Relaxed structures: P-3m1 PtSe2(0001) on P4/mmm MnAl(001)

9 cells of PtSe2(0001) on 14 of MnAl(001), with [1-100] along [120]; the film is strained by +4.5% and −3.9% in the plane and +0.1% along its normal. The learned potential PET-MAD placed the film on the substrate, for up to three pairs of terminations. DFT then relaxed up to 6 Å on each side of the interface, with the rest of the substrate held and the rest of the film rigid, and the same atoms of each slab alone.

The interface (56 Al, 56 Mn, 27 Pt and 54 Se atoms), relaxed in r2SCAN+rVV10:
193
Lattice="2.7903 5.5807 0 -16.742 5.5807 0 0 0 40.96" pbc="T T F"
Al -4.186 1.395 6.646
Al -1.395 1.395 6.646
Al -12.556 4.186 6.646
Al -9.766 4.186 6.646
Al -6.976 4.186 6.646
Al -4.186 4.186 6.646
Al -1.395 4.186 6.646
Al 1.395 4.186 6.646
Al -15.347 6.976 6.646
Al -12.556 6.976 6.646
Al -9.766 6.976 6.646
Al -6.976 6.976 6.646
Al -4.186 6.976 6.646
Al -12.556 9.766 6.646
Mn 0 0 8.406
Mn -8.371 2.79 8.406
Mn -5.581 2.79 8.406
Mn -2.79 2.79 8.406
Mn 0 2.79 8.406
Mn -13.952 5.581 8.406
Mn -11.161 5.581 8.406
Mn -8.371 5.581 8.406
Mn -5.581 5.581 8.406
Mn -2.79 5.581 8.406
Mn 0 5.581 8.406
Mn -13.952 8.371 8.406
Mn -11.161 8.371 8.406
Mn -8.371 8.371 8.406
Al -4.186 1.395 10.167
Al -1.395 1.395 10.167
Al -12.556 4.186 10.167
Al -9.766 4.186 10.167
Al -6.976 4.186 10.167
Al -4.186 4.186 10.167
Al -1.395 4.186 10.167
Al 1.395 4.186 10.167
Al -15.347 6.976 10.167
Al -12.556 6.976 10.167
Al -9.766 6.976 10.167
Al -6.976 6.976 10.167
Al -4.186 6.976 10.167
Al -12.556 9.766 10.167
Mn 0 0 11.927
Mn -8.371 2.79 11.927
Mn -5.581 2.79 11.927
Mn -2.79 2.79 11.927
Mn 0 2.79 11.927
Mn -13.952 5.581 11.927
Mn -11.161 5.581 11.927
Mn -8.371 5.581 11.927
Mn -5.581 5.581 11.927
Mn -2.79 5.581 11.927
Mn 0 5.581 11.927
Mn -13.952 8.371 11.927
Mn -11.161 8.371 11.927
Mn -8.371 8.371 11.927
Al -4.186 1.395 13.687
Al -1.395 1.395 13.687
Al -12.556 4.186 13.687
Al -9.766 4.186 13.687
Al -6.976 4.186 13.687
Al -4.186 4.186 13.687
Al -1.395 4.186 13.687
Al 1.395 4.186 13.687
Al -15.347 6.976 13.687
Al -12.556 6.976 13.687
Al -9.766 6.976 13.687
Al -6.976 6.976 13.687
Al -4.186 6.976 13.687
Al -12.556 9.766 13.687
Mn 0 2.793 15.416
Mn -11.159 5.57 15.437
Mn -13.952 11.156 15.442
Mn -8.36 2.793 15.476
Mn -5.578 2.803 15.496
Mn -2.794 2.805 15.462
Mn -13.938 5.575 15.458
Mn -8.364 5.571 15.48
Mn -5.589 5.582 15.478
Mn -2.8 5.594 15.461
Mn -0.002 5.588 15.497
Mn -13.966 8.369 15.451
Mn -11.163 8.357 15.479
Mn -8.357 8.37 15.489
Al -1.348 1.428 17.208
Al -12.555 4.202 17.247
Al -1.383 4.185 17.227
Al -12.564 6.944 17.245
Al -9.784 6.949 17.229
Al -15.372 6.973 17.216
Al -12.587 9.76 17.188
Al -4.184 1.418 17.288
Al -9.762 4.201 17.273
Al -6.979 4.194 17.318
Al -4.169 4.203 17.267
Al 1.398 4.16 17.26
Al -6.958 6.966 17.279
Al -4.187 6.975 17.279
Mn 0.06 5.623 18.871
Mn -11.195 8.404 18.922
Mn -8.373 8.365 18.932
Mn -5.574 2.786 19.015
Mn -14.015 5.56 18.986
Mn -14.012 8.26 18.994
Mn -2.666 2.812 19.092
Mn -16.698 5.598 19.064
Mn -8.373 5.609 19.074
Mn -5.568 5.609 19.134
Mn -2.786 5.572 19.115
Mn -5.627 8.379 19.103
Mn -11.218 5.532 19.195
Mn 0.038 2.757 19.252
Se -9.807 7.177 20.535
Se -12.68 9.549 20.529
Se -1.503 1.18 20.604
Se -4.234 4.027 20.616
Se -1.117 4.531 20.599
Se -4.123 7.417 20.852
Se -9.963 3.682 20.953
Pt -15.069 7.127 21.09
Se -12.887 5.859 21.231
Se -7.081 5.64 21.344
Pt -7.842 3.684 22.635
Pt -4.843 5.562 22.563
Pt -8.111 7.551 22.649
Pt -11.13 9.58 22.556
Se 0.619 2.983 22.93
Pt -11.273 6.134 23.219
Pt -1.819 3.17 23.382
Pt -14.38 10.169 23.435
Pt -4.132 1.817 23.472
Se -15.326 6.183 23.497
Se -2.685 5.39 23.82
Se -5.668 3.606 23.877
Se -5.934 7.404 23.941
Se -9.178 9.476 23.92
Se -1.977 0.85 23.973
Se -9.08 5.689 24.016
Se -12.597 8.248 23.953
Se -0.204 1.814 26.662
Se -10.125 3.674 26.662
Se -3.614 3.674 26.662
Se -13.535 5.534 26.662
Se -7.025 5.534 26.662
Se -0.514 5.534 26.662
Se -10.435 7.394 26.662
Se -3.924 7.394 26.662
Se -13.845 9.255 26.662
Pt -4.546 1.77 27.965
Pt -7.957 3.63 27.965
Pt -1.446 3.63 27.965
Pt -11.367 5.49 27.965
Pt -4.856 5.49 27.965
Pt 1.654 5.49 27.965
Pt -14.778 7.351 27.965
Pt -8.267 7.351 27.965
Pt -11.677 9.211 27.965
Se -2.377 1.725 29.267
Se -5.788 3.585 29.267
Se 0.723 3.585 29.267
Se -15.709 5.445 29.267
Se -9.198 5.445 29.267
Se -2.687 5.445 29.267
Se -12.608 7.305 29.267
Se -6.098 7.305 29.267
Se -9.508 9.166 29.267
Se -0.182 1.578 31.956
Se -10.103 3.438 31.956
Se -3.593 3.438 31.956
Se -13.514 5.299 31.956
Se -7.003 5.299 31.956
Se -0.492 5.299 31.956
Se -10.413 7.159 31.956
Se -3.903 7.159 31.956
Se -13.824 9.019 31.956
Pt -4.524 1.522 33.244
Pt -7.934 3.382 33.244
Pt -1.423 3.382 33.244
Pt -11.345 5.243 33.244
Pt -4.834 5.243 33.244
Pt 1.677 5.243 33.244
Pt -14.755 7.103 33.244
Pt -8.244 7.103 33.244
Pt -11.655 8.963 33.244
Se -2.356 1.469 34.55
Se -5.767 3.329 34.55
Se 0.744 3.329 34.55
Se -9.177 5.189 34.55
Se -2.666 5.189 34.55
Se -12.587 7.05 34.55
Se -6.077 7.05 34.55
Se -9.487 8.91 34.55
Se -12.897 10.77 34.55

The strained slab of P-3m1 PtSe2(0001) alone (27 Pt and 54 Se atoms), relaxed in r2SCAN+rVV10:
81
Lattice="2.7903 5.5807 0 -16.742 5.5807 0 0 0 26.88" pbc="T T F"
Se -0.045 2.043 6.86
Se -9.966 3.904 6.86
Se -3.455 3.904 6.86
Se -13.376 5.764 6.86
Se -6.865 5.764 6.86
Se -0.355 5.764 6.86
Se -10.276 7.624 6.86
Se -3.765 7.624 6.86
Se -13.686 9.484 6.86
Pt -4.386 1.989 8.166
Pt -7.797 3.849 8.166
Pt -1.286 3.849 8.166
Pt -11.207 5.709 8.166
Pt -4.696 5.709 8.166
Pt 1.815 5.709 8.166
Pt -14.617 7.57 8.166
Pt -8.107 7.57 8.166
Pt -11.517 9.43 8.166
Se -2.218 1.933 9.452
Se -5.628 3.793 9.452
Se 0.882 3.794 9.452
Se -15.55 5.654 9.452
Se -9.039 5.654 9.452
Se -2.528 5.654 9.452
Se -12.449 7.514 9.452
Se -5.938 7.514 9.452
Se -9.349 9.374 9.452
Se -0.036 1.791 12.133
Se -9.957 3.651 12.133
Se -3.447 3.651 12.133
Se -13.368 5.511 12.133
Se -6.857 5.511 12.133
Se -0.346 5.511 12.133
Se -10.268 7.371 12.133
Se -3.757 7.371 12.133
Se -13.678 9.232 12.133
Pt -4.379 1.747 13.435
Pt -7.789 3.607 13.435
Pt -1.278 3.607 13.435
Pt -11.2 5.467 13.435
Pt -4.689 5.467 13.435
Pt 1.822 5.467 13.435
Pt -14.61 7.328 13.435
Pt -8.099 7.328 13.435
Pt -11.51 9.188 13.435
Se -2.21 1.702 14.737
Se -5.62 3.562 14.737
Se 0.891 3.562 14.737
Se -15.541 5.422 14.737
Se -9.03 5.422 14.737
Se -2.52 5.422 14.737
Se -12.441 7.282 14.737
Se -5.93 7.282 14.737
Se -9.341 9.143 14.737
Se -0.015 1.555 17.427
Se -9.936 3.415 17.427
Se -3.425 3.415 17.427
Se -13.346 5.276 17.427
Se -6.836 5.276 17.427
Se -0.325 5.276 17.427
Se -10.246 7.136 17.427
Se -3.735 7.136 17.427
Se -13.656 8.996 17.427
Pt -4.356 1.499 18.714
Pt -7.767 3.359 18.714
Pt -1.256 3.359 18.714
Pt -11.177 5.22 18.714
Pt -4.666 5.22 18.714
Pt 1.844 5.22 18.714
Pt -14.588 7.08 18.714
Pt -8.077 7.08 18.714
Pt -11.487 8.94 18.714
Se -2.189 1.446 20.02
Se -5.599 3.306 20.02
Se 0.912 3.306 20.02
Se -9.01 5.166 20.02
Se -2.499 5.166 20.02
Se -12.42 7.027 20.02
Se -5.909 7.027 20.02
Se -9.319 8.887 20.02
Se -12.73 10.747 20.02

The interface (56 Al, 56 Mn, 27 Pt and 54 Se atoms), relaxed in r2SCAN+rVV10:
193
Lattice="2.7903 5.5807 0 -16.742 5.5807 0 0 0 40.96" pbc="T T F"
Mn 0 0 6.633
Mn -8.371 2.79 6.633
Mn -5.581 2.79 6.633
Mn -2.79 2.79 6.633
Mn 0 2.79 6.633
Mn -13.952 5.581 6.633
Mn -11.161 5.581 6.633
Mn -8.371 5.581 6.633
Mn -5.581 5.581 6.633
Mn -2.79 5.581 6.633
Mn 0 5.581 6.633
Mn -13.952 8.371 6.633
Mn -11.161 8.371 6.633
Mn -8.371 8.371 6.633
Al -4.186 1.395 8.393
Al -1.395 1.395 8.393
Al -12.556 4.186 8.393
Al -9.766 4.186 8.393
Al -6.976 4.186 8.393
Al -4.186 4.186 8.393
Al -1.395 4.186 8.393
Al 1.395 4.186 8.393
Al -15.347 6.976 8.393
Al -12.556 6.976 8.393
Al -9.766 6.976 8.393
Al -6.976 6.976 8.393
Al -4.186 6.976 8.393
Al -12.556 9.766 8.393
Mn 0 0 10.153
Mn -8.371 2.79 10.153
Mn -5.581 2.79 10.153
Mn -2.79 2.79 10.153
Mn 0 2.79 10.153
Mn -13.952 5.581 10.153
Mn -11.161 5.581 10.153
Mn -8.371 5.581 10.153
Mn -5.581 5.581 10.153
Mn -2.79 5.581 10.153
Mn 0 5.581 10.153
Mn -13.952 8.371 10.153
Mn -11.161 8.371 10.153
Mn -8.371 8.371 10.153
Al -4.186 1.395 11.913
Al -1.395 1.395 11.913
Al -12.556 4.186 11.913
Al -9.766 4.186 11.913
Al -6.976 4.186 11.913
Al -4.186 4.186 11.913
Al -1.395 4.186 11.913
Al 1.395 4.186 11.913
Al -15.347 6.976 11.913
Al -12.556 6.976 11.913
Al -9.766 6.976 11.913
Al -6.976 6.976 11.913
Al -4.186 6.976 11.913
Al -12.556 9.766 11.913
Mn 0 0 13.674
Mn -8.371 2.79 13.674
Mn -5.581 2.79 13.674
Mn -2.79 2.79 13.674
Mn 0 2.79 13.674
Mn -13.952 5.581 13.674
Mn -11.161 5.581 13.674
Mn -8.371 5.581 13.674
Mn -5.581 5.581 13.674
Mn -2.79 5.581 13.674
Mn 0 5.581 13.674
Mn -13.952 8.371 13.674
Mn -11.161 8.371 13.674
Mn -8.371 8.371 13.674
Al -1.394 1.391 15.436
Al -9.765 4.189 15.439
Al -6.979 4.189 15.41
Al -4.177 4.18 15.398
Al -1.399 4.175 15.426
Al -9.765 6.983 15.447
Al -6.98 6.989 15.423
Al -4.176 6.983 15.4
Al -1.4 6.967 15.409
Al -12.556 4.188 15.459
Al 1.393 4.176 15.451
Al -15.353 6.972 15.462
Al -12.558 6.982 15.465
Al -12.561 9.762 15.467
Mn -5.571 2.803 17.111
Mn -5.556 5.59 17.071
Mn -0.033 5.582 17.145
Mn -8.339 2.788 17.161
Mn -2.82 2.766 17.156
Mn -0.037 2.8 17.21
Mn -13.953 5.58 17.216
Mn -11.136 5.588 17.204
Mn -8.352 5.582 17.166
Mn -2.812 5.568 17.154
Mn 2.763 5.577 17.221
Mn -13.974 8.355 17.232
Mn -11.145 8.381 17.228
Mn -8.347 8.372 17.196
Al -6.921 4.209 18.75
Al -1.442 1.388 18.842
Al -9.716 4.157 18.812
Al -4.204 4.181 18.816
Al -1.447 4.19 18.827
Al -6.93 6.941 18.763
Al -9.728 6.986 18.838
Al -4.174 6.985 18.79
Al -1.458 6.972 18.8
Al -12.514 4.207 18.858
Al 1.355 4.202 18.861
Al -15.388 6.975 18.86
Al -12.537 6.964 18.854
Al -12.57 9.745 18.854
Se -6.054 5.556 20.817
Se 0.698 5.487 20.956
Se -2.945 7.441 20.983
Se -2.652 3.792 21.062
Se -12.507 5.55 21.074
Se 0.851 1.848 21.25
Se -9.243 3.79 21.228
Se -9.504 7.466 21.266
Se -12.836 9.316 21.293
Pt -7.009 3.763 22.434
Pt -3.823 5.596 22.46
Pt -7.309 7.414 22.516
Pt -3.523 1.873 22.559
Pt -0.438 3.717 22.57
Pt 2.677 5.541 22.587
Pt -10.417 5.56 22.585
Pt -13.795 7.401 22.636
Pt -10.728 9.299 22.63
Se -4.888 3.75 23.711
Se -5.11 7.353 23.692
Se -1.398 1.763 23.79
Se -8.197 5.541 23.807
Se -1.622 5.55 23.765
Se 1.676 3.709 23.904
Se -14.705 5.522 23.917
Se -11.652 7.327 23.896
Se -8.598 9.288 23.918
Se 0.774 1.67 26.352
Se -9.147 3.53 26.352
Se -2.636 3.53 26.352
Se -12.558 5.39 26.352
Se -6.047 5.39 26.352
Se 0.464 5.39 26.352
Se -9.457 7.251 26.352
Se -2.946 7.251 26.352
Se -12.868 9.111 26.352
Pt -3.569 1.626 27.655
Pt -6.979 3.486 27.655
Pt -0.468 3.486 27.655
Pt -10.389 5.347 27.655
Pt -3.879 5.347 27.655
Pt 2.632 5.347 27.655
Pt -13.8 7.207 27.655
Pt -7.289 7.207 27.655
Pt -10.7 9.067 27.655
Se -1.399 1.581 28.956
Se -4.81 3.441 28.956
Se 1.701 3.441 28.956
Se -14.731 5.301 28.956
Se -8.22 5.301 28.956
Se -1.709 5.301 28.956
Se -11.631 7.162 28.956
Se -5.12 7.162 28.956
Se -8.53 9.022 28.956
Se -9.126 3.295 31.646
Se -2.615 3.295 31.646
Se -12.536 5.155 31.646
Se -6.025 5.155 31.646
Se 0.486 5.155 31.646
Se -15.947 7.015 31.646
Se -9.436 7.015 31.646
Se -2.925 7.015 31.646
Se -12.846 8.875 31.646
Pt -3.546 1.378 32.933
Pt -6.957 3.239 32.933
Pt -0.446 3.239 32.933
Pt -10.367 5.099 32.933
Pt -3.856 5.099 32.933
Pt -13.777 6.959 32.933
Pt -7.266 6.959 32.933
Pt -10.677 8.819 32.933
Pt -14.087 10.68 32.933
Se -1.378 1.325 34.239
Se -4.789 3.185 34.239
Se -14.71 5.045 34.239
Se -8.199 5.046 34.239
Se -1.688 5.045 34.239
Se -11.61 6.906 34.239
Se -5.099 6.906 34.239
Se -15.02 8.766 34.239
Se -8.509 8.766 34.239
